Relaxed point defects in BaCN2 (I4/mcm)

Each is one defect in a periodic cell, named by the atoms that it adds and removes. Nearby atoms may have rearranged, and its site needn't be the most stable one. Unless it was free, the lattice is the bulk crystal's, which may come from another functional.

One N vacancy (Ba16C16N31, charge +1), loosely relaxed in r2SCAN:
63
Lattice="6.0311 6.0311 -7.1844 6.0311 6.0311 7.1844 6.0311 -6.0311 -7.1844" pbc="T T T"
N 9.911 0.866 -10.814
N 12.93 2.136 -10.781
C 12.057 3.01 -10.78
Ba 12.041 -0.006 -8.986
Ba 9.04 2.992 -8.979
Ba 15.056 3.037 -8.977
C 6.257 -2.778 -7.183
N 9.832 -0.964 -7.183
C 8.959 -0.088 -7.182
N 8.085 0.786 -7.181
N 11.177 2.128 -7.185
C 12.051 3.003 -7.184
N 6.913 3.869 -7.183
N 12.924 3.877 -7.182
N 9.922 5.142 -7.186
N 16.004 5.209 -7.186
C 9.053 6.018 -7.185
Ba 12.031 -0.003 -5.393
Ba 9.046 2.988 -5.389
Ba 15.06 3.032 -5.393
Ba 6.074 5.993 -5.353
Ba 12.079 6.011 -5.393
Ba 5.97 0.037 -5.346
N 5.152 -2.146 -3.596
N 8.164 -0.884 -3.646
C 9.037 -0.009 -3.599
N 3.881 0.868 -3.59
N 9.91 0.865 -3.553
N 6.895 2.134 -3.59
N 12.93 2.135 -3.589
C 6.023 3.008 -3.59
C 12.057 3.01 -3.589
N 5.149 3.881 -3.589
N 11.184 3.885 -3.587
N 8.166 5.15 -3.594
C 9.038 6.025 -3.592
C 15.069 6.023 -3.587
N 9.911 6.899 -3.59
N 12.926 8.163 -3.593
C 12.054 9.038 -3.594
N 14.196 5.149 -3.545
Ba 6.056 -0.018 -1.792
Ba 3.051 2.952 -1.832
Ba 9.006 3.056 -1.821
Ba 12.004 6.066 -1.838
C 9.099 0.052 -0.001
N 2.15 0.865 0
N 8.226 0.927 0
N 5.167 2.12 -0.001
N 11.465 2.412 0.004
C 6.025 3.01 0
N 6.882 3.9 0.002
N 9.911 5.166 0.001
C 9.035 6.039 0.001
N 8.159 6.909 0.001
N 11.167 8.183 -0.001
C 12.056 9.042 0
Ba 3.055 2.956 1.834
Ba 9.011 3.056 1.819
N 5.149 3.879 3.589
N 8.167 5.15 3.59
C 9.039 6.024 3.592
Ba 6.074 5.99 5.364

One Ba vacancy (Ba15C16N32, charge -2), relaxed in r2SCAN:
63
Lattice="6.0311 6.0311 -7.1844 6.0311 6.0311 7.1844 6.0311 -6.0311 -7.1844" pbc="T T T"
C 8.992 0.015 -10.711
N 9.817 0.916 -10.609
N 12.978 2.244 -10.606
Ba 9.029 -3.005 -8.984
Ba 9.06 3.039 -8.989
N 6.95 3.786 -7.364
N 15.848 5.108 -7.36
N 6.917 -2.113 -7.162
N 9.917 -0.89 -7.172
C 9.051 -0.012 -7.17
N 8.179 0.865 -7.172
N 11.175 2.145 -7.167
C 12.052 3.011 -7.166
N 12.929 3.884 -7.168
N 9.949 5.144 -7.168
Ba 6.025 0.003 -5.398
Ba 8.95 3.109 -5.393
Ba 12.056 6.036 -5.394
N 5.145 -2.115 -3.624
N 8.178 -0.868 -3.618
C 9.05 0.009 -3.619
N 3.885 0.864 -3.613
N 9.916 0.887 -3.617
N 6.915 2.112 -3.623
N 12.953 2.145 -3.622
C 12.075 3.011 -3.621
N 11.198 3.885 -3.618
N 14.178 5.144 -3.623
N 9.946 6.914 -3.622
N 12.928 8.174 -3.617
C 6.047 -2.961 -3.526
C 6.013 2.958 -3.524
C 9.101 6.011 -3.526
N 5.111 3.782 -3.418
N 8.277 5.109 -3.424
Ba 6.04 6.022 -2.036
Ba 6.031 0.006 -1.801
Ba 9.024 3.001 -1.803
Ba 12.057 6.032 -1.798
Ba 9.073 9.02 -1.797
N 2.25 0.919 -0.183
N 11.146 2.247 -0.182
C 3.073 0.016 -0.079
C 8.992 -0.021 -0.074
C 12.046 3.072 -0.077
C 12.081 8.992 -0.075
N 8.147 0.881 0.021
N 5.166 2.142 0.013
C 6.042 3.016 0.018
N 6.92 3.882 0.021
N 9.916 5.164 0.009
C 9.044 6.041 0.014
N 8.178 6.919 0.015
N 11.179 8.145 0.023
Ba 2.931 2.917 1.789
Ba 9.14 2.927 1.788
Ba 6.034 6.026 1.795
Ba 9.146 9.131 1.792
C 6.021 3.016 3.564
N 5.142 3.882 3.565
N 8.178 5.14 3.566
C 9.044 6.018 3.567
Ba 6.042 6.029 5.613

One C vacancy (Ba16C15N32, charge -4), relaxed in r2SCAN:
63
Lattice="6.0311 6.0311 -7.1844 6.0311 6.0311 7.1844 6.0311 -6.0311 -7.1844" pbc="T T T"
Ba 11.94 0.192 -12.673
N 9.915 0.869 -10.665
N 12.935 2.146 -10.669
C 12.062 3.017 -10.668
Ba 8.986 3.064 -9.022
Ba 8.85 -2.889 -8.871
N 7.27 -1.753 -7.183
N 10.093 -0.704 -7.185
C 9.175 0.126 -7.186
N 8.348 1.047 -7.188
N 11.192 2.143 -7.191
C 12.062 3.016 -7.185
N 6.866 3.925 -7.183
N 12.932 3.889 -7.179
N 15.777 4.984 -7.183
N 9.925 5.151 -7.187
C 14.95 5.905 -7.185
C 9.052 6.027 -7.187
Ba 8.854 -2.886 -5.499
Ba 6.156 -0.194 -5.491
Ba 8.989 3.061 -5.363
Ba 12.012 6.089 -5.354
N 9.913 0.869 -3.711
N 12.934 2.144 -3.704
C 12.061 3.015 -3.704
N 11.188 3.886 -3.703
N 14.209 5.165 -3.708
C 9.046 0 -3.593
N 3.883 0.878 -3.588
N 6.904 2.144 -3.586
C 6.028 3.015 -3.582
N 5.152 3.885 -3.578
N 8.177 5.156 -3.596
C 9.046 6.032 -3.594
C 15.077 6.032 -3.594
N 9.915 6.908 -3.592
N 12.94 8.178 -3.609
N 5.158 -2.143 -3.484
N 8.178 -0.868 -3.475
Ba 5.982 0.055 -1.835
Ba 6.077 5.975 -1.832
Ba 9.103 9.004 -1.825
Ba 11.94 0.193 -1.699
Ba 9.232 2.892 -1.698
Ba 12.191 5.838 -1.691
N 8.001 0.705 -0.001
N 2.152 0.865 -0.002
N 10.824 1.752 -0.005
N 5.122 2.181 -0.001
C 6.03 3.017 -0.001
N 6.939 3.853 -0.002
N 9.907 5.167 -0.001
C 9.039 6.037 -0.001
N 8.165 6.913 0
N 11.224 8.14 -0.004
C 12.061 9.048 -0.001
Ba 9.24 2.894 1.697
Ba 6.078 5.976 1.822
Ba 9.108 8.999 1.826
C 6.032 3.017 3.58
N 5.156 3.888 3.584
N 8.177 5.156 3.586
C 9.046 6.032 3.591

One C vacancy (Ba16C15N32, charge -3, atomic moments summing to 0.7 μB), relaxed in r2SCAN:
63
Lattice="6.0311 6.0311 -7.1844 6.0311 6.0311 7.1844 6.0311 -6.0311 -7.1844" pbc="T T T"
Ba 11.984 0.175 -12.651
C 9.047 0 -10.777
N 9.917 0.87 -10.688
N 12.933 2.146 -10.661
C 12.061 3.018 -10.66
Ba 8.985 3.042 -9.001
Ba 8.875 -2.935 -8.908
N 7.172 -1.863 -7.182
N 10.018 -0.772 -7.187
C 9.13 0.086 -7.187
N 8.271 0.974 -7.188
N 11.189 2.143 -7.191
C 12.061 3.016 -7.186
N 6.874 3.918 -7.183
N 12.934 3.888 -7.18
N 9.949 5.128 -7.188
N 15.85 5.058 -7.185
C 14.992 5.946 -7.185
C 9.076 6.003 -7.188
Ba 8.875 -2.937 -5.464
Ba 6.108 -0.172 -5.468
Ba 8.988 3.042 -5.373
Ba 12.037 6.089 -5.379
N 9.916 0.871 -3.683
N 12.935 2.142 -3.713
C 12.063 3.014 -3.712
N 11.191 3.887 -3.711
N 14.208 5.161 -3.682
C 9.046 0 -3.594
N 3.886 0.876 -3.588
N 6.904 2.144 -3.591
C 6.029 3.016 -3.588
N 5.153 3.888 -3.583
N 8.176 5.156 -3.592
C 9.046 6.032 -3.593
N 9.916 6.908 -3.595
N 12.938 8.176 -3.604
N 5.158 -2.141 -3.474
N 8.177 -0.87 -3.506
Ba 6.003 0.057 -1.808
Ba 6.053 5.975 -1.815
Ba 9.102 9.022 -1.817
Ba 11.981 0.178 -1.725
Ba 9.219 2.935 -1.717
Ba 12.138 5.861 -1.717
N 2.177 0.842 -0.004
N 8.072 0.773 -0.001
N 10.92 1.867 -0.005
N 5.129 2.172 -0.002
C 6.031 3.016 -0.002
N 6.933 3.859 -0.001
N 9.886 5.192 0
C 9.017 6.061 0
N 8.144 6.936 0.001
N 11.219 8.145 -0.005
C 12.062 9.047 -0.002
Ba 9.22 2.935 1.713
Ba 6.057 5.976 1.815
Ba 9.104 9.024 1.818
C 6.031 3.017 3.585
N 5.156 3.889 3.587
N 8.175 5.157 3.584
C 9.046 6.032 3.591

One interstitial N atom (Ba16C16N33, charge +1), loosely relaxed in r2SCAN:
65
Lattice="6.0311 6.0311 -7.1844 6.0311 6.0311 7.1844 6.0311 -6.0311 -7.1844" pbc="T T T"
N 12.861 2.232 -10.829
C 9.028 -0.017 -10.75
N 9.922 0.834 -10.727
Ba 9.007 -2.952 -8.955
Ba 8.743 2.763 -8.744
N 6.879 -2.16 -7.164
N 9.977 -0.933 -7.15
C 11.998 2.975 -7.192
N 12.869 3.852 -7.23
N 15.931 5.158 -7.218
C 9.075 -0.093 -7.095
N 11.132 2.095 -7.15
N 6.81 3.922 -7.065
N 9.851 5.132 -7.05
C 8.998 6.018 -7.136
N 8.176 0.746 -7.044
Ba 6.081 0.141 -5.492
Ba 12.058 -0.001 -5.405
Ba 15 3.124 -5.435
Ba 6.011 6.004 -5.372
Ba 12.001 6.012 -5.405
Ba 9.06 3.032 -5.294
N 5.188 -2.001 -4.071
C 5.997 -2.952 -3.835
C 3.381 0.094 -3.705
N 3.897 1.169 -3.658
N 8.159 -0.903 -3.594
C 9.027 -0.023 -3.582
N 9.898 0.854 -3.571
N 6.854 2.147 -3.565
N 12.945 2.07 -3.592
C 12.07 2.945 -3.586
C 6.004 3.044 -3.573
N 11.202 3.823 -3.58
N 5.148 3.933 -3.583
N 8.145 5.183 -3.555
N 14.16 5.164 -3.588
C 9.015 6.058 -3.582
N 9.885 6.936 -3.608
N 12.891 8.122 -3.594
C 12.08 9.052 -3.584
N 4.043 -1.942 -3.173
Ba 5.965 -0.097 -1.796
Ba 8.974 2.996 -1.771
Ba 11.96 5.931 -1.833
Ba 6.012 6.013 -1.77
Ba 9.05 9.049 -1.806
Ba 11.991 0.055 -1.746
C 8.991 -0.035 -0.06
N 8.085 0.8 -0.08
N 9.881 5.151 -0.065
N 11.137 8.179 -0.086
N 2.11 0.877 -0.035
N 5.134 2.097 -0.043
N 11.164 2.123 -0.02
C 6.002 2.977 -0.012
C 12.036 3 0.002
N 6.867 3.858 0.024
C 9.017 6.029 -0.008
N 8.15 6.913 0.048
C 11.982 9.072 0.021
Ba 9.006 2.822 1.758
Ba 3.052 3.013 1.768
N 8.974 4.934 3.426
N 5.236 3.953 3.615

One interstitial N atom (Ba16C16N33, charge +3), loosely relaxed in r2SCAN:
65
Lattice="6.0311 6.0311 -7.1844 6.0311 6.0311 7.1844 6.0311 -6.0311 -7.1844" pbc="T T T"
N 9.936 0.844 -10.779
N 12.822 2.265 -10.789
Ba 8.949 -2.903 -8.94
Ba 8.777 2.668 -8.742
N 9.854 5.114 -7.373
C 12.012 2.999 -7.255
N 12.884 3.875 -7.272
N 9.96 -0.929 -7.154
N 11.144 2.119 -7.233
N 15.981 5.123 -7.23
C 5.984 -3.031 -7.12
N 6.857 -2.157 -7.106
C 9.061 -0.092 -7.105
N 8.16 0.749 -7.061
N 6.844 3.883 -7.113
Ba 6.151 0.142 -5.485
Ba 11.99 0.061 -5.433
Ba 14.97 3.159 -5.448
Ba 6.017 5.96 -5.408
Ba 11.935 5.954 -5.39
Ba 9.051 3.058 -5.35
C 5.983 -2.912 -3.615
N 3.911 -2.144 -3.556
N 5.2 -1.856 -3.64
N 3.044 -1.151 -3.586
N 8.144 -0.924 -3.591
C 9.003 -0.03 -3.589
C 3.499 0.065 -3.633
N 9.858 0.862 -3.588
N 3.865 1.179 -3.641
N 12.953 2.074 -3.594
N 6.862 2.177 -3.579
C 12.076 2.946 -3.591
C 5.99 3.056 -3.585
N 11.203 3.822 -3.588
N 5.113 3.922 -3.592
N 8.139 5.192 -3.589
N 14.138 5.208 -3.587
C 15.057 6.038 -3.59
C 9.007 6.069 -3.59
N 9.879 6.946 -3.59
N 12.884 8.116 -3.593
Ba 11.998 0.065 -1.751
Ba 9.039 3.049 -1.83
Ba 11.933 5.943 -1.793
Ba 6.015 5.96 -1.777
Ba 9.118 9.05 -1.774
Ba 6.133 0.108 -1.695
C 9.048 -0.073 -0.09
C 2.973 -0.02 -0.11
N 8.145 0.766 -0.127
N 6.851 3.877 -0.053
N 2.122 0.875 -0.032
N 5.123 2.114 0.014
N 11.144 2.122 0.045
C 5.982 3 -0.023
N 8.15 6.906 0.03
N 11.148 8.153 -0.032
C 12.006 9.039 0.023
C 8.999 6.014 0.138
N 9.848 5.119 0.246
Ba 8.805 2.672 1.573
Ba 3.083 3.011 1.765
C 6.059 3.033 3.591
N 5.266 3.981 3.592

One interstitial N atom (Ba16C16N33, charge -1), loosely relaxed in r2SCAN:
65
Lattice="6.0311 6.0311 -7.1844 6.0311 6.0311 7.1844 6.0311 -6.0311 -7.1844" pbc="T T T"
C 9.052 -0.023 -10.765
N 9.913 0.862 -10.787
C 12.062 3 -10.776
N 12.934 2.127 -10.719
Ba 9.039 3.056 -8.985
N 6.888 -2.141 -7.217
N 9.898 -0.913 -7.234
C 9.038 -0.027 -7.203
N 8.179 0.861 -7.168
N 11.176 2.14 -7.196
C 12.048 3.015 -7.194
N 6.905 3.874 -7.159
N 12.922 3.888 -7.194
N 15.977 5.165 -7.233
N 9.864 5.203 -6.86
Ba 6.032 -0.017 -5.409
Ba 12.02 -0.011 -5.413
Ba 9.02 2.989 -5.37
Ba 15.075 3.043 -5.414
Ba 6.049 6.031 -5.381
Ba 12.069 6.044 -5.37
N 3.861 0.882 -3.91
N 5.159 -2.16 -3.648
N 8.172 -0.887 -3.603
C 9.053 -0.022 -3.578
N 9.935 0.844 -3.556
N 6.895 2.116 -3.581
N 12.935 2.126 -3.598
C 6.023 2.991 -3.579
C 12.063 3.001 -3.592
N 5.15 3.864 -3.575
N 11.191 3.875 -3.592
N 14.221 5.123 -3.561
N 12.947 8.166 -3.579
C 12.073 9.04 -3.578
N 8.176 5.14 -3.545
C 9.048 6.015 -3.548
N 9.922 6.888 -3.544
Ba 5.979 -0.005 -1.804
Ba 3.023 2.845 -1.785
Ba 9.045 2.985 -1.793
Ba 6.022 6.004 -1.806
Ba 12.079 6.011 -1.795
Ba 9.054 9.045 -1.803
N 3.411 -0.415 -1.253
C 2.909 0.093 -0.097
C 9.06 -0.006 -0.022
N 8.172 0.852 0.008
N 5.159 2.129 0.021
N 11.173 2.143 -0.036
C 6.029 3.005 -0.003
C 12.047 3.016 -0.034
N 6.9 3.879 -0.026
N 9.906 5.156 -0.047
C 9.033 6.03 -0.039
N 8.16 6.904 -0.034
N 11.188 8.162 -0.031
C 12.061 9.034 -0.003
N 2.037 0.965 0.254
Ba 3.001 2.974 1.8
Ba 9.048 3.008 1.775
N 8.149 5.167 3.275
C 9.023 6.038 3.274
N 5.17 3.882 3.61
Ba 6.184 6.006 5.398

One interstitial N atom (Ba16C16N33, charge -3), loosely relaxed in r2SCAN:
65
Lattice="6.0311 6.0311 -7.1844 6.0311 6.0311 7.1844 6.0311 -6.0311 -7.1844" pbc="T T T"
C 9.047 -0.014 -10.771
N 9.91 0.87 -10.769
C 12.059 2.999 -10.773
N 12.928 2.129 -10.685
Ba 12.001 -0.023 -8.984
Ba 15.101 3.067 -8.985
Ba 9.08 3.307 -8.942
N 6.889 -2.146 -7.205
N 9.894 -0.918 -7.197
C 9.049 -0.016 -7.193
N 8.205 0.885 -7.187
N 11.202 2.114 -7.207
C 12.074 2.987 -7.205
N 12.945 3.862 -7.208
N 15.979 5.17 -7.192
C 15.08 6.017 -7.193
N 6.89 3.862 -7.136
N 9.92 5.148 -6.736
Ba 6.102 -0.012 -5.404
Ba 11.989 -0.009 -5.402
Ba 9.072 3.099 -5.38
Ba 15.087 3.058 -5.409
Ba 6.138 6.034 -5.388
Ba 11.95 5.993 -5.38
N 3.886 0.861 -4.111
N 5.158 -2.161 -3.679
N 12.937 2.13 -3.681
N 8.166 -0.883 -3.58
C 9.046 -0.016 -3.574
N 9.927 0.85 -3.573
N 6.876 2.101 -3.55
C 6.007 2.977 -3.556
C 12.066 3 -3.586
N 5.136 3.852 -3.557
N 14.215 5.133 -3.592
N 12.955 8.179 -3.554
C 12.082 9.052 -3.556
N 11.197 3.869 -3.495
N 8.173 5.142 -3.429
C 9.046 6.015 -3.441
N 9.919 6.888 -3.426
Ba 5.714 -0.05 -1.761
Ba 2.979 2.678 -1.765
Ba 9.04 2.937 -1.797
Ba 12.128 6.027 -1.805
N 3.021 -0.011 -1.533
C 3.016 -0.015 -0.166
N 9.921 5.14 -0.072
C 9.048 6.014 -0.069
N 8.174 6.887 -0.071
N 8.149 0.833 -0.004
N 5.173 2.14 0.043
N 11.175 2.139 -0.024
C 6.043 3.012 -0.002
C 12.047 3.012 -0.02
N 6.914 3.884 -0.043
N 11.181 8.148 -0.043
C 12.052 9.021 0.001
N 2.149 0.859 0.449
Ba 3.001 2.895 1.811
Ba 9.05 2.93 1.776
N 8.176 5.148 3.071
C 9.047 6.02 3.081
N 5.181 3.897 3.63
Ba 6.337 6.041 5.42

One interstitial N atom (Ba16C16N33, charge -2, atomic moments summing to 0.7 μB), loosely relaxed in r2SCAN:
65
Lattice="6.0311 6.0311 -7.1844 6.0311 6.0311 7.1844 6.0311 -6.0311 -7.1844" pbc="T T T"
C 9.046 -0.015 -10.753
N 9.902 0.876 -10.751
C 12.056 3.007 -10.767
N 12.927 2.136 -10.712
Ba 12.016 -0.02 -8.983
Ba 15.081 3.041 -8.982
Ba 9.05 3.224 -8.952
N 6.913 -2.166 -7.213
N 9.895 -0.916 -7.211
C 9.049 -0.016 -7.21
N 8.202 0.883 -7.205
N 11.183 2.137 -7.216
C 12.054 3.012 -7.214
N 12.927 3.885 -7.217
N 15.978 5.167 -7.209
N 6.895 3.862 -7.139
N 9.91 5.153 -6.746
Ba 6.091 -0.02 -5.422
Ba 12.001 -0.01 -5.426
Ba 9.041 3.047 -5.357
Ba 15.076 3.06 -5.423
Ba 6.074 6.013 -5.357
Ba 12.018 6.022 -5.367
N 3.885 0.856 -4.084
N 5.153 -2.152 -3.64
N 8.16 -0.877 -3.569
C 9.046 -0.016 -3.565
N 9.932 0.845 -3.565
N 6.878 2.101 -3.56
N 12.939 2.121 -3.643
C 6.008 2.977 -3.563
C 12.068 2.994 -3.582
N 5.135 3.85 -3.56
N 14.221 5.125 -3.574
N 12.957 8.181 -3.561
C 12.083 9.053 -3.562
N 11.198 3.865 -3.526
C 9.047 6.014 -3.457
N 8.174 5.14 -3.45
N 9.919 6.887 -3.445
Ba 5.805 -0.014 -1.771
Ba 3.018 2.775 -1.767
Ba 9.041 2.958 -1.796
Ba 12.108 6.022 -1.795
N 3.02 -0.022 -1.486
C 3.017 -0.016 -0.146
N 9.923 5.142 -0.065
C 9.049 6.016 -0.062
N 8.176 6.89 -0.063
C 9.049 -0.016 -0.027
N 8.151 0.832 -0.022
N 5.173 2.138 0.042
N 11.2 2.117 -0.035
C 6.044 3.011 0.001
C 12.073 2.99 -0.03
N 6.915 3.883 -0.039
N 11.184 8.148 -0.04
C 12.055 9.02 0.002
N 2.156 0.846 0.437
Ba 9.049 2.942 1.76
Ba 3.017 2.952 1.825
N 8.175 5.143 3.096
C 9.045 6.015 3.099
N 5.182 3.898 3.627
Ba 6.254 6.014 5.411

One interstitial Ba atom (Ba17C16N32, charge +2), loosely relaxed in r2SCAN:
65
Lattice="6.0311 6.0311 -7.1844 6.0311 6.0311 7.1844 6.0311 -6.0311 -7.1844" pbc="T T T"
N 10.005 0.718 -11.176
N 12.922 2.137 -10.837
C 12.05 3.002 -10.779
Ba 9.045 -2.984 -9.013
Ba 15.08 3.044 -9.004
Ba 8.678 1.488 -8.885
N 10.912 2.358 -7.516
N 7.188 3.74 -7.528
C 6.237 2.95 -7.39
C 11.862 3.151 -7.385
N 9.968 -0.905 -7.317
N 12.783 3.959 -7.261
N 6.886 -2.095 -7.197
N 16.008 5.127 -7.209
C 15.161 6.024 -7.167
C 9.111 -0.187 -6.795
C 8.966 6.288 -6.776
N 8.275 0.619 -6.402
N 9.79 5.483 -6.359
Ba 11.984 0.1 -5.489
Ba 6.111 5.987 -5.493
Ba 9.045 -2.989 -5.37
Ba 15.076 3.047 -5.434
Ba 5.948 -0.056 -5.306
Ba 9.045 3.043 -5.257
Ba 12.143 6.145 -5.301
C 15.144 5.915 -3.845
N 12.947 2.183 -3.681
N 5.147 3.907 -3.678
N 3.889 0.919 -3.551
N 6.925 2.2 -3.572
C 12.062 3.039 -3.62
C 6.032 3.051 -3.622
N 11.17 3.892 -3.565
N 12.946 8.241 -3.557
N 5.144 -2.153 -3.545
N 8.211 -0.886 -3.532
C 9.063 0.007 -3.537
N 9.909 0.905 -3.525
N 8.182 5.183 -3.514
N 14.2 5.175 -3.545
C 9.031 6.079 -3.518
N 9.885 6.97 -3.507
Ba 11.965 0.087 -1.892
Ba 6.128 6.004 -1.889
Ba 6.396 0.237 -1.791
Ba 11.723 5.856 -1.782
Ba 3.405 -1.395 -1.678
Ba 9.051 3.05 -1.749
N 2.092 0.971 -0.141
N 11.344 8.178 -0.074
N 5.176 2.148 -0.026
N 11.193 2.165 -0.039
C 6.033 3.041 -0.029
C 12.06 3.045 -0.023
N 6.897 3.923 -0.037
C 8.965 6.101 0.018
N 8.116 6.996 -0.02
N 8.275 0.884 0.052
N 9.822 5.212 0.05
Ba 9.049 3.046 1.805
N 8.087 5.366 3.206
C 8.978 6.205 3.342
N 5.171 3.954 3.53
C 6.042 3.087 3.583

One interstitial C atom (Ba16C17N32, charge +4), relaxed in r2SCAN:
65
Lattice="6.0311 6.0311 -7.1844 6.0311 6.0311 7.1844 6.0311 -6.0311 -7.1844" pbc="T T T"
C 9.079 0.007 -10.803
N 9.98 0.857 -10.84
N 12.567 2.463 -10.328
C 11.833 3.373 -10.173
Ba 9.039 -2.934 -9
Ba 8.835 2.522 -8.903
N 10.116 5.118 -8.253
N 9.923 -0.931 -7.255
C 6.1 -3.083 -7.161
N 6.963 -2.197 -7.153
N 11.111 2.267 -7.201
C 6.076 3.02 -7.194
C 12.003 3.124 -7.212
N 6.964 3.888 -7.227
N 12.889 3.989 -7.232
N 16.002 5.078 -7.218
C 9.03 -0.091 -7.14
N 8.148 0.766 -7.029
C 15.211 5.994 -6.998
Ba 11.846 0.128 -5.494
Ba 14.945 3.065 -5.468
Ba 6.074 0.027 -5.436
Ba 5.972 5.921 -5.398
Ba 8.988 3.003 -5.314
Ba 12.076 6.052 -5.303
N 8.188 -0.963 -3.742
N 6.888 2.172 -3.695
C 5.963 2.992 -3.679
N 5.041 3.813 -3.668
C 9.017 -0.052 -3.637
N 12.962 2.117 -3.557
C 12.093 2.996 -3.591
N 11.219 3.872 -3.629
N 8.106 5.187 -3.635
N 14.204 5.202 -3.559
C 8.984 6.059 -3.621
N 9.863 6.926 -3.604
N 12.89 8.19 -3.605
N 9.806 0.885 -3.475
N 5.022 -1.631 -3.145
N 3.795 0.323 -3.079
C 4.326 -0.786 -2.378
Ba 11.953 -0.031 -1.861
Ba 9.217 3.204 -1.775
Ba 6.053 5.925 -1.792
Ba 11.992 5.967 -1.773
Ba 9.119 8.988 -1.766
Ba 6.839 0.378 -1.656
C 3.228 -0.08 -0.531
N 6.922 3.788 -0.093
N 2.434 0.573 0.042
N 5.16 2.051 -0.011
N 11.265 2.064 0.016
C 6.034 2.933 -0.041
N 8.134 6.898 0.014
N 11.23 8.183 0.017
N 9.919 5.187 0.09
C 9.022 6.042 0.055
N 8.365 0.867 0.381
Ba 3.11 3.025 1.767
Ba 9.039 2.999 1.767
N 7.878 5.209 3.124
C 8.796 5.836 3.529
C 5.987 3.037 3.569
N 5.116 3.911 3.559

One interstitial C atom (Ba16C17N32, charge +3, atomic moments summing to 0.6 μB), loosely relaxed in r2SCAN:
65
Lattice="6.0311 6.0311 -7.1844 6.0311 6.0311 7.1844 6.0311 -6.0311 -7.1844" pbc="T T T"
C 9.066 -0.006 -10.795
N 9.962 0.848 -10.829
N 12.653 2.44 -10.479
C 11.845 3.304 -10.311
Ba 9.072 -2.969 -9
Ba 8.827 2.602 -8.935
N 9.973 5.087 -8.283
C 6.083 -3.067 -7.171
N 6.952 -2.188 -7.163
N 9.919 -0.926 -7.24
N 11.132 2.232 -7.207
C 6.045 3.005 -7.153
C 12.009 3.104 -7.214
N 6.927 3.876 -7.174
N 12.888 3.977 -7.217
N 15.992 5.09 -7.201
C 9.027 -0.081 -7.13
N 8.144 0.775 -7.026
C 15.196 6.003 -6.978
Ba 11.908 0.076 -5.466
Ba 6.048 0 -5.391
Ba 14.968 3.054 -5.444
Ba 5.994 5.964 -5.406
Ba 9.017 3.016 -5.337
Ba 12.055 6.048 -5.312
N 8.209 -0.922 -3.743
N 6.92 2.191 -3.691
C 5.993 3.008 -3.673
N 5.069 3.826 -3.658
C 9.045 -0.018 -3.645
N 12.964 2.131 -3.563
C 12.092 3.007 -3.588
N 11.216 3.881 -3.616
N 8.114 5.188 -3.628
N 14.197 5.181 -3.558
C 8.993 6.059 -3.605
N 9.872 6.925 -3.581
N 12.872 8.172 -3.609
N 9.85 0.908 -3.5
N 4.861 -1.873 -3.166
N 3.918 0.326 -3.187
C 4.471 -0.765 -2.386
Ba 11.979 -0.035 -1.841
Ba 9.191 3.191 -1.78
Ba 6.034 5.983 -1.786
Ba 12.013 5.98 -1.764
Ba 9.092 9.01 -1.777
Ba 6.816 0.375 -1.664
C 3.133 -0.089 -0.592
N 6.923 3.835 -0.082
N 2.365 0.642 -0.041
N 5.173 2.089 0.027
N 11.242 2.087 0.007
C 6.041 2.972 -0.017
N 8.145 6.904 0.019
N 11.202 8.163 0.043
N 9.923 5.186 0.077
C 9.031 6.046 0.05
N 8.346 0.872 0.403
Ba 3.068 3.008 1.788
Ba 9.039 3.021 1.802
N 7.896 5.199 3.274
C 5.972 3.021 3.571
N 5.103 3.898 3.568
C 8.857 5.834 3.572

N in place of one Ba atom (Ba15C16N33, charge +1), loosely relaxed in r2SCAN:
64
Lattice="6.0311 6.0311 -7.1844 6.0311 6.0311 7.1844 6.0311 -6.0311 -7.1844" pbc="T T T"
N 9.793 0.912 -10.751
N 12.995 2.25 -10.676
Ba 15.021 3.005 -9.057
Ba 9.098 -2.943 -8.964
Ba 9.102 2.943 -9.035
N 6.899 -2.176 -7.166
N 9.853 -0.838 -7.206
C 9.006 0.056 -7.198
N 8.143 0.951 -7.193
N 11.254 2.181 -7.237
C 12.116 3.061 -7.222
N 12.984 3.952 -7.203
N 9.835 5.059 -7.203
N 16.327 5.124 -6.796
C 15.422 6.068 -6.809
N 6.285 4.322 -6.421
N 5.461 5.339 -6.23
Ba 6.12 -0.083 -5.381
Ba 9.057 3.06 -5.354
Ba 11.986 6.04 -5.382
Ba 14.917 2.897 -5.272
N 3.894 0.829 -3.651
N 6.898 2.109 -3.676
N 14.159 5.125 -3.698
N 5.142 -2.122 -3.577
C 9.053 0.009 -3.584
N 9.919 0.889 -3.616
N 12.908 2.135 -3.645
C 5.975 2.938 -3.618
C 12.04 3.012 -3.647
N 5.053 3.746 -3.559
N 11.176 3.89 -3.645
C 15.001 6.035 -3.633
N 9.945 6.933 -3.56
N 12.917 8.177 -3.6
C 6.054 -2.963 -3.537
N 8.18 -0.868 -3.547
N 8.299 5.097 -3.49
C 9.111 6.014 -3.525
C 12.054 9.062 -3.543
Ba 6.019 6.014 -2.226
Ba 12.151 0.174 -1.92
Ba 5.945 -0.015 -1.824
Ba 9.006 3.061 -1.834
Ba 12.111 5.938 -1.845
N 2.231 0.911 -0.296
N 11.108 2.214 -0.271
C 3.006 -0.028 -0.152
C 12.022 3.022 -0.118
N 11.379 8.219 -0.119
N 5.205 2.085 -0.003
C 6.084 2.957 -0.004
N 6.965 3.821 -0.008
N 9.99 5.206 -0.013
C 9.107 6.071 -0.025
N 8.231 6.943 -0.035
N 8.427 0.691 0.187
C 11.787 9.259 0.256
Ba 5.982 5.957 1.631
Ba 2.907 2.852 1.761
Ba 9.172 3.068 1.813
N 8.166 5.126 3.569
C 9.046 5.992 3.552
N 5.161 3.916 3.703
